Relaxed point defects in NaTl4In5Se10 (R-3m)

Each is one defect in a periodic cell, named by the atoms that it adds and removes. Nearby atoms may have rearranged, and its site needn't be the most stable one. Unless it was free, the lattice is the bulk crystal's, which may come from another functional.

Se in place of one Na atom (In80Na15Se161Tl64, charge +1), loosely relaxed in r2SCAN+rVV10:
320
Lattice="-16.0401 0 0 -8.02 -13.8911 0 -8.02 4.6304 37.4284" pbc="T T T"
Na -22.059 -10.451 0.018
Na -10.022 -10.452 0.013
Na -18.035 -10.397 0.009
Na -14.051 -10.395 0.004
Na -8.018 -6.976 0.029
Na -12.031 -6.945 -0.003
Na -4.011 -6.945 -0.002
Se -16.03 -0.008 0.023
Na -8.02 -0.001 -0.001
Se -14.193 -0.931 1.665
Se -1.859 -0.948 1.68
Se -16.038 -4.575 1.839
Se -16.038 -11.558 1.889
Se -20.028 -11.51 1.886
Se -12.049 -11.512 1.884
Se -18.029 -8.052 1.896
Se -14.047 -8.054 1.893
Se -10.057 -8.038 1.917
Se -5.978 -8.035 1.922
Se -8.016 -4.6 1.907
Se -12.038 -4.546 1.889
Se -3.997 -4.548 1.889
Se -10.033 -1.15 1.894
Se -6.002 -1.148 1.893
Se -8.02 -11.276 2.004
In -16.045 -2.232 3.316
In -18.051 -12.695 3.42
In -14.032 -12.699 3.422
In -22.083 -12.615 3.388
In -10.004 -12.62 3.386
In -20.036 -9.21 3.447
In -16.043 -9.221 3.435
In -12.046 -9.211 3.443
In -10.036 -5.777 3.43
In -6.009 -5.773 3.433
In -18.031 -5.737 3.415
In -14.055 -5.738 3.411
In -8.018 -2.3 3.439
In -11.895 -2.365 3.531
In -4.14 -2.361 3.526
In -8.024 -9.169 3.559
Se -14.053 -3.362 4.849
Se -18.031 -3.366 4.858
Se -16.044 0.047 4.872
Se -12.085 -0.008 4.854
Se -8.027 0.012 4.944
Se -3.967 -0.007 4.861
Se -21.995 -10.386 5.036
Se -18.037 -10.392 4.963
Se -14.053 -10.393 4.958
Se -10.095 -10.385 5.031
Se -20.029 -6.883 4.966
Se -16.045 -6.886 4.96
Se -12.063 -6.881 4.963
Se -8.027 -6.903 4.996
Se -9.978 -3.492 5.017
Se -6.063 -3.487 5.016
Tl -24.06 -11.562 7.231
Tl -18.037 -8.089 7.245
Tl -14.042 -8.088 7.248
Tl -16.037 -4.581 7.249
Tl -18.023 -1.113 7.241
Tl -14.057 -1.115 7.238
Tl -20.024 -11.6 7.25
Tl -16.04 -11.562 7.263
Tl -12.056 -11.595 7.254
Tl -22.033 -8.075 7.251
Tl -10.049 -8.08 7.251
Tl -20.002 -4.584 7.256
Tl -12.081 -4.586 7.258
Tl -10.045 -1.1 7.264
Tl -6.001 -1.105 7.264
Tl -8.019 -4.627 7.35
Se -20.042 -9.267 9.522
Se -16.04 -9.256 9.545
Se -12.039 -9.265 9.527
Se -24.061 -9.246 9.519
Se -22.028 -5.761 9.514
Se -18.029 -5.77 9.525
Se -14.049 -5.77 9.527
Se -10.052 -5.763 9.514
Se -20.044 -2.284 9.536
Se -16.041 -2.294 9.537
Se -12.037 -2.287 9.536
Se -8.02 -2.283 9.521
Se -18.047 1.175 9.543
Se -14.035 1.174 9.541
Se -10.01 1.163 9.572
Se -6.031 1.163 9.575
In -8.023 -6.937 11.042
In -22.06 -10.408 11.063
In -18.046 -10.414 11.081
In -14.043 -10.412 11.083
In -10.028 -10.408 11.065
In -20.048 -6.941 11.053
In -16.042 -6.939 11.07
In -12.043 -6.941 11.058
In -18.047 -3.461 11.07
In -14.042 -3.461 11.071
In -10.035 -3.46 11.059
In -6.011 -3.46 11.06
In -16.044 0.015 11.075
In -12.036 0.014 11.081
In -8.026 0.012 11.106
In -4.011 0.014 11.085
Se -24.067 -11.563 12.595
Se -20.063 -11.567 12.602
Se -16.049 -11.562 12.63
Se -12.034 -11.566 12.605
Se -22.063 -8.093 12.57
Se -18.058 -8.094 12.584
Se -14.038 -8.094 12.591
Se -10.031 -8.091 12.571
Se -20.052 -4.629 12.581
Se -16.047 -4.627 12.592
Se -12.039 -4.628 12.582
Se -8.027 -4.63 12.559
Se -18.049 -1.153 12.599
Se -14.044 -1.153 12.597
Se -10.035 -1.169 12.603
Se -6.022 -1.169 12.604
Tl -24.062 -9.251 14.894
Tl -20.059 -9.254 14.894
Tl -12.027 -9.252 14.897
Tl -16.044 -9.247 14.9
Tl -22.059 -5.78 14.89
Tl -18.049 -5.779 14.894
Tl -14.036 -5.778 14.897
Tl -10.025 -5.779 14.892
Tl -20.047 -2.319 14.901
Tl -16.041 -2.311 14.903
Tl -12.038 -2.317 14.902
Tl -8.024 -2.324 14.899
Tl -18.045 1.158 14.9
Tl -14.042 1.158 14.9
Tl -10.034 1.154 14.898
Tl -6.013 1.154 14.899
Se -26.059 -10.416 17.186
Se -22.056 -10.417 17.186
Se -18.045 -10.417 17.176
Se -14.03 -10.417 17.175
Se -24.057 -6.94 17.183
Se -20.05 -6.94 17.178
Se -16.038 -6.937 17.181
Se -12.025 -6.938 17.18
Se -22.053 -3.47 17.187
Se -18.043 -3.467 17.189
Se -14.033 -3.467 17.191
Se -10.026 -3.469 17.189
Se -20.046 0 17.192
Se -16.039 0.003 17.197
Se -12.032 0.001 17.194
Se -8.019 -0.003 17.184
In -22.054 -8.103 18.711
In -18.045 -8.104 18.704
In -14.035 -8.102 18.705
In -10.026 -8.102 18.711
In -20.05 -4.633 18.713
In -16.04 -4.631 18.714
In -12.032 -4.631 18.717
In -8.021 -4.631 18.715
In -18.047 -1.157 18.722
In -14.037 -1.158 18.724
In -10.027 -1.158 18.718
In -6.017 -1.16 18.718
In -16.042 2.315 18.722
In -12.031 2.315 18.714
In -8.021 2.313 18.705
In -4.01 2.313 18.713
Se -24.063 -9.26 20.241
Se -20.049 -9.264 20.233
Se -16.043 -9.266 20.226
Se -12.038 -9.264 20.232
Se -22.056 -5.793 20.238
Se -18.048 -5.794 20.235
Se -14.039 -5.795 20.239
Se -10.029 -5.793 20.24
Se -20.056 -2.324 20.245
Se -16.046 -2.325 20.243
Se -12.032 -2.322 20.248
Se -8.024 -2.322 20.244
Se -14.037 1.155 20.25
Se -10.025 1.155 20.24
Se -6.023 1.155 20.239
Se -18.051 1.155 20.251
Tl -26.07 -10.417 22.531
Tl -22.048 -10.416 22.532
Tl -18.039 -10.42 22.531
Tl -14.039 -10.42 22.531
Tl -16.04 -6.952 22.528
Tl -24.058 -6.939 22.533
Tl -20.043 -6.945 22.529
Tl -12.036 -6.944 22.53
Tl -22.057 -3.482 22.54
Tl -18.046 -3.484 22.534
Tl -14.034 -3.483 22.536
Tl -10.023 -3.482 22.541
Tl -20.056 -0.01 22.535
Tl -16.039 -0.014 22.53
Tl -12.022 -0.008 22.537
Tl -8.02 -0.011 22.538
Se -26.061 -8.095 24.822
Se -22.046 -8.094 24.823
Se -18.037 -8.11 24.83
Se -14.033 -8.11 24.827
Se -20.044 -4.633 24.845
Se -16.035 -4.636 24.835
Se -12.028 -4.632 24.846
Se -18.046 -1.169 24.837
Se -14.024 -1.169 24.839
Se -20.049 2.305 24.825
Se -16.033 2.302 24.799
Se -12.02 2.306 24.826
Se -8.016 2.302 24.832
Se -24.056 -4.63 24.866
Se -22.051 -1.171 24.856
Se -10.019 -1.171 24.857
In -28.071 -9.274 26.345
In -24.056 -9.271 26.323
In -20.045 -9.274 26.349
In -18.039 1.149 26.345
In -14.036 1.15 26.347
In -16.038 -9.277 26.354
In -26.069 -5.803 26.37
In -22.048 -5.802 26.37
In -18.042 -5.801 26.359
In -14.035 -5.802 26.357
In -24.059 -2.325 26.389
In -20.041 -2.322 26.372
In -16.038 -2.322 26.358
In -12.034 -2.321 26.375
In -22.056 1.145 26.364
In -10.022 1.145 26.365
Se -26.051 -10.426 27.852
Se -22.072 -10.426 27.854
Se -18.047 -10.436 27.886
Se -14.034 -10.438 27.885
Se -24.062 -6.977 27.905
Se -20.046 -6.974 27.892
Se -16.042 -6.967 27.889
Se -12.038 -6.976 27.892
Se -22.033 -3.499 27.914
Se -18.031 -3.492 27.901
Se -14.052 -3.493 27.9
Se -10.051 -3.502 27.915
Se -20.043 0.003 27.9
Se -16.042 -0.006 27.882
Se -12.039 0.003 27.903
Se -8.023 -0.016 27.91
Tl -24.055 -4.645 30.1
Tl -26.083 -8.153 30.167
Tl -22.04 -8.154 30.17
Tl -18.028 -8.144 30.194
Tl -14.058 -8.145 30.192
Tl -20.004 -4.678 30.18
Tl -16.041 -4.68 30.184
Tl -12.077 -4.678 30.179
Tl -22.036 -1.181 30.18
Tl -18.039 -1.173 30.182
Tl -14.043 -1.173 30.184
Tl -10.048 -1.186 30.183
Tl -20.026 2.333 30.177
Tl -16.042 2.3 30.167
Tl -12.057 2.333 30.178
Tl -8.022 2.3 30.202
Se -26.025 -5.778 32.424
Se -22.077 -5.783 32.434
Se -24.054 -2.361 32.435
Se -21.989 1.125 32.399
Se -10.086 1.127 32.395
Se -24.057 -9.275 32.48
Se -16.036 -9.307 32.545
Se -20.019 -2.375 32.466
Se -16.036 -2.372 32.468
Se -12.054 -2.379 32.463
Se -18.029 1.132 32.47
Se -14.045 1.13 32.467
Se -28.113 -9.257 32.562
Se -20.009 -9.26 32.553
Se -18.026 -5.888 32.568
Se -14.053 -5.894 32.577
In -27.956 -6.912 33.922
In -20.141 -6.926 33.942
In -24.059 -0.089 33.872
In -24.057 -6.961 33.985
In -26.074 -3.489 33.996
In -22.043 -3.49 33.999
In -18.026 -3.522 34.014
In -14.052 -3.523 34.014
In -20.037 -0.047 33.984
In -16.039 -0.038 33.993
In -12.043 -0.05 33.981
In -22.079 3.367 34.04
In -18.049 3.439 34.004
In -14.032 3.437 34.003
In -10.005 3.371 34.034
In -16.047 -7.032 34.118
Se -24.067 2.025 35.42
Se -26.073 -8.114 35.536
Se -22.057 -8.116 35.536
Se -28.085 -4.707 35.543
Se -24.067 -4.661 35.522
Se -20.042 -4.704 35.543
Se -26.103 -1.224 35.508
Se -22.026 -1.222 35.51
Se -18.035 -1.205 35.534
Se -14.052 -1.204 35.533
Se -20.034 2.254 35.543
Se -16.045 2.298 35.538
Se -12.054 2.253 35.538
Se -16.044 -4.68 35.588
Se -30.208 -8.301 35.732
Se -17.941 -8.292 35.711
Na -27.998 -9.26 37.42
Na -20.12 -9.26 37.419
Na -24.063 -2.287 37.393
Na -18.03 1.131 37.413
Na -14.049 1.137 37.41
Na -22.061 1.186 37.4
Na -10.025 1.184 37.398

Se in place of one Na atom (In80Na15Se161Tl64, charge -1), loosely relaxed in r2SCAN+rVV10:
320
Lattice="-16.0401 0 0 -8.02 -13.8911 0 -8.02 4.6304 37.4284" pbc="T T T"
Na -18.042 -10.421 0.006
Na -13.984 -10.422 -0.001
Na -14.158 -3.296 -0.002
Se -1.292 -0.767 0.29
Se -20.032 -11.564 1.901
Se -15.995 -11.565 1.882
Se -18.015 -8.068 1.882
Se -14.015 -8.087 1.878
Se -10.009 -8.111 1.882
Se -5.981 -8.091 1.869
Se -12.031 -4.608 1.882
Se -7.995 -4.615 1.861
Se -3.968 -4.575 1.916
Se -10 -1.131 1.867
Se -5.945 -1.15 1.913
Se -11.964 -11.59 1.954
Se -7.995 -11.548 2.031
Se -16.019 -4.563 1.957
Se -14 -1.144 2.033
Se -1.905 -1.095 2.484
In -18.014 -12.716 3.413
In -13.998 -12.722 3.445
In -7.982 -9.251 3.443
In -20.022 -9.242 3.414
In -16.018 -9.247 3.412
In -12.015 -9.241 3.419
In -18.014 -5.763 3.446
In -14.01 -5.782 3.419
In -10.019 -5.784 3.386
In -6.007 -5.798 3.393
In -12.004 -2.282 3.442
In -8.026 -2.302 3.391
In -22.014 -12.708 3.511
In -4.114 -2.374 3.602
In -9.968 -12.583 3.689
In -15.886 -2.337 3.69
Se -18.009 -10.396 4.942
Se -20.039 -6.928 4.939
Se -12.013 -6.934 4.948
Se -8.009 -6.937 4.934
Se -10.013 -3.464 4.932
Se -7.999 0.003 4.939
Se -21.984 -10.366 5.011
Se -14.024 -10.395 4.958
Se -16.014 -6.947 4.96
Se -6.088 -3.514 5
Se -11.949 0.038 5.011
Se -10.032 -10.31 5.082
Se -18.06 -3.515 5.088
Se -13.947 -3.529 5.081
Se -4.054 0.009 5.088
Se -15.914 0.075 5.203
Tl -16.024 -11.57 7.213
Tl -20.004 -11.544 7.237
Tl -22.041 -8.055 7.236
Tl -18.033 -8.086 7.212
Tl -14.001 -8.081 7.221
Tl -9.981 -1.163 7.236
Tl -24.005 -11.489 7.297
Tl -12.041 -11.545 7.278
Tl -9.997 -8.021 7.308
Tl -20.066 -4.644 7.274
Tl -16.022 -4.649 7.278
Tl -11.949 -4.639 7.31
Tl -8.042 -4.638 7.306
Tl -6.036 -1.158 7.273
Tl -18.016 -1.137 7.274
Tl -13.932 -1.147 7.298
Se -26.039 -12.702 9.543
Se -16.021 -9.244 9.523
Se -18.041 -5.774 9.546
Se -16.003 -2.299 9.542
Se -6.006 1.163 9.548
Se -24.041 -9.203 9.597
Se -20.042 -9.228 9.555
Se -12 -9.228 9.558
Se -22.064 -5.766 9.602
Se -13.995 -5.769 9.558
Se -9.997 -5.767 9.636
Se -20.038 -2.302 9.551
Se -11.973 -2.319 9.6
Se -8.01 -2.322 9.603
Se -14.006 1.181 9.554
Se -9.999 1.158 9.554
In -22.037 -10.398 11.086
In -18.03 -10.404 11.056
In -14.024 -10.405 11.059
In -10.009 -10.4 11.086
In -20.037 -6.931 11.093
In -16.028 -6.934 11.058
In -12.02 -6.936 11.115
In -18.025 -3.456 11.063
In -14.014 -3.46 11.086
In -5.997 -3.457 11.106
In -16.022 0.016 11.067
In -12.009 0.016 11.088
In -8.006 0.014 11.094
In -3.991 0.016 11.065
In -8.001 -6.93 11.153
In -10.005 -3.455 11.153
Se -24.049 -11.571 12.609
Se -20.033 -11.56 12.604
Se -16.029 -11.553 12.597
Se -12.027 -11.567 12.595
Se -22.026 -8.101 12.649
Se -18.024 -8.099 12.596
Se -14.042 -8.103 12.599
Se -20.027 -4.616 12.616
Se -16.034 -4.626 12.594
Se -18.033 -1.147 12.593
Se -14.028 -1.144 12.609
Se -10.014 -1.126 12.649
Se -5.995 -1.137 12.617
Se -10.03 -8.108 12.654
Se -12.039 -4.627 12.654
Se -8.001 -4.616 12.678
Tl -24.048 -9.26 14.903
Tl -20.017 -9.257 14.908
Tl -16.038 -9.256 14.904
Tl -12.047 -9.263 14.9
Tl -22.024 -5.782 14.918
Tl -18.031 -5.792 14.896
Tl -14.048 -5.796 14.901
Tl -10.024 -5.786 14.915
Tl -20.038 -2.304 14.895
Tl -16.035 -2.316 14.881
Tl -12.026 -2.3 14.904
Tl -8.004 -2.287 14.918
Tl -18.048 1.165 14.881
Tl -14.017 1.171 14.885
Tl -10.009 1.191 14.908
Tl -6.016 1.176 14.896
Se -26.068 -10.411 17.169
Se -22.04 -10.409 17.18
Se -18.034 -10.408 17.217
Se -14.043 -10.414 17.206
Se -16.042 -6.953 17.205
Se -24.051 -6.94 17.184
Se -20.038 -6.946 17.203
Se -12.034 -6.946 17.184
Se -22.049 -3.466 17.19
Se -18.043 -3.477 17.176
Se -14.032 -3.476 17.168
Se -10.018 -3.464 17.185
Se -20.055 0.007 17.175
Se -16.035 0.005 17.155
Se -12.017 0.012 17.179
Se -8.017 0.014 17.202
In -24.062 -11.576 18.691
In -22.056 -8.103 18.72
In -18.046 -8.102 18.745
In -14.037 -8.103 18.73
In -10.027 -8.105 18.706
In -20.05 -4.63 18.718
In -16.041 -4.632 18.709
In -12.034 -4.632 18.707
In -8.021 -4.63 18.716
In -18.048 -1.157 18.691
In -14.037 -1.158 18.69
In -10.029 -1.156 18.72
In -6.016 -1.156 18.72
In -12.032 2.315 18.721
In -8.022 2.315 18.742
In -4.012 2.313 18.71
Se -24.07 -9.273 20.226
Se -12.031 -9.271 20.238
Se -22.062 -5.791 20.243
Se -14.042 -5.784 20.239
Se -10.036 -5.795 20.232
Se -20.048 -2.316 20.231
Se -16.047 -2.314 20.211
Se -12.046 -2.319 20.226
Se -8.027 -2.321 20.243
Se -14.052 1.147 20.219
Se -18.045 1.151 20.213
Se -20.064 -9.269 20.255
Se -16.042 -9.264 20.269
Se -18.05 -5.781 20.251
Se -10.039 1.148 20.255
Se -6.012 1.149 20.25
Tl -26.074 -10.441 22.533
Tl -22.073 -10.442 22.532
Tl -24.073 -6.962 22.521
Tl -20.053 -6.952 22.536
Tl -12.05 -6.958 22.529
Tl -16.048 -6.943 22.549
Tl -22.054 -3.472 22.529
Tl -18.044 -3.465 22.538
Tl -14.057 -3.472 22.533
Tl -10.048 -3.477 22.522
Tl -20.042 -0.006 22.538
Tl -16.058 -0.013 22.529
Tl -12.057 -0.006 22.533
Tl -8.026 -0.001 22.537
Tl -18.057 -10.427 22.552
Tl -14.036 -10.429 22.55
Se -26.082 -8.118 24.785
Se -22.06 -8.118 24.787
Se -18.05 -8.11 24.82
Se -14.048 -8.113 24.819
Se -24.071 -4.637 24.766
Se -20.046 -4.634 24.799
Se -16.053 -4.633 24.825
Se -12.049 -4.641 24.787
Se -22.054 -1.156 24.8
Se -18.049 -1.162 24.83
Se -14.058 -1.161 24.813
Se -10.038 -1.158 24.789
Se -20.058 2.302 24.824
Se -16.053 2.293 24.813
Se -12.043 2.306 24.818
Se -8.027 2.311 24.822
In -28.083 -9.272 26.345
In -24.076 -9.271 26.322
In -20.065 -9.271 26.348
In -26.078 -5.8 26.311
In -22.072 -5.8 26.312
In -14.049 -5.8 26.349
In -24.074 -2.328 26.314
In -20.065 -2.328 26.345
In -12.043 -2.329 26.322
In -16.054 -9.273 26.363
In -18.06 -5.798 26.355
In -16.054 -2.326 26.365
In -22.068 1.144 26.356
In -18.06 1.144 26.365
In -14.05 1.145 26.356
In -10.039 1.144 26.35
Se -24.081 -6.95 27.829
Se -22.09 -3.498 27.83
Se -10.034 -3.496 27.829
Se -26.072 -10.415 27.855
Se -22.086 -10.421 27.858
Se -18.068 -10.436 27.875
Se -14.047 -10.432 27.877
Se -20.087 -6.953 27.854
Se -16.055 -6.957 27.879
Se -12.032 -6.953 27.852
Se -18.072 -3.489 27.88
Se -14.032 -3.487 27.857
Se -20.073 -0.024 27.881
Se -16.055 -0.012 27.89
Se -12.043 -0.032 27.859
Se -8.04 -0.033 27.856
Tl -26.066 -8.102 30.175
Tl -22.096 -8.101 30.172
Tl -18.079 -8.098 30.167
Tl -14.023 -8.1 30.171
Tl -24.09 -4.653 30.159
Tl -20.091 -4.626 30.177
Tl -16.038 -4.614 30.175
Tl -12.025 -4.639 30.174
Tl -22.069 -1.205 30.179
Tl -18.062 -1.172 30.213
Tl -14.047 -1.185 30.197
Tl -10.039 -1.2 30.172
Tl -20.034 2.303 30.172
Tl -16.066 2.316 30.194
Tl -12.075 2.286 30.159
Tl -8.028 2.281 30.165
Se -16.042 -9.262 32.331
Se -18.048 -5.724 32.345
Se -22.001 1.119 32.344
Se -28.045 -9.272 32.418
Se -20.094 -9.287 32.362
Se -14.029 -5.765 32.421
Se -14.076 1.132 32.431
Se -10.068 1.131 32.36
Se -24.081 -9.263 32.469
Se -26.09 -5.805 32.49
Se -22.094 -5.775 32.458
Se -24.067 -2.36 32.454
Se -20.057 -2.323 32.469
Se -16.044 -2.314 32.472
Se -12.04 -2.338 32.467
Se -18.043 1.15 32.473
In -20.065 -6.933 33.877
In -16.044 -6.943 33.893
In -24.055 -0.027 33.874
In -22.051 3.466 33.894
In -10.035 3.467 33.884
In -28.118 -6.979 34.01
In -24.083 -6.953 34.018
In -26.079 -3.493 34.016
In -22.053 -3.472 34.029
In -18.051 -3.484 33.989
In -14.047 -3.484 34.007
In -20.062 -0.005 33.986
In -16.05 -0.01 34.004
In -12.046 -0.009 33.953
In -18.059 3.465 34.007
In -14.047 3.461 33.959
Se -18.092 -8.039 35.294
Se -24.025 2.237 35.289
Se -12.047 2.3 35.445
Se -30.119 -8.131 35.454
Se -26.087 -8.122 35.548
Se -22.056 -8.113 35.502
Se -20.042 -4.65 35.515
Se -16.056 -4.655 35.508
Se -28.093 -4.647 35.545
Se -26.074 -1.158 35.496
Se -18.058 -1.169 35.532
Se -14.041 -1.163 35.53
Se -22.069 -1.142 35.515
Se -20.076 2.307 35.507
Se -16.043 2.306 35.531
Se -24.067 -4.638 35.555
Na -20.053 -9.23 37.349
Na -26.038 1.123 37.347
Na -24.042 -9.259 37.41
Na -17.964 -5.974 37.421
Na -14.089 -5.884 37.421
Na -28.057 -2.309 37.408
Na -24.046 -2.264 37.424
Na -20.048 -2.311 37.406
Na -16.04 -2.338 37.403
Na -18.062 1.164 37.403
Na -14.004 1.169 37.406
Na -20.159 4.629 37.421
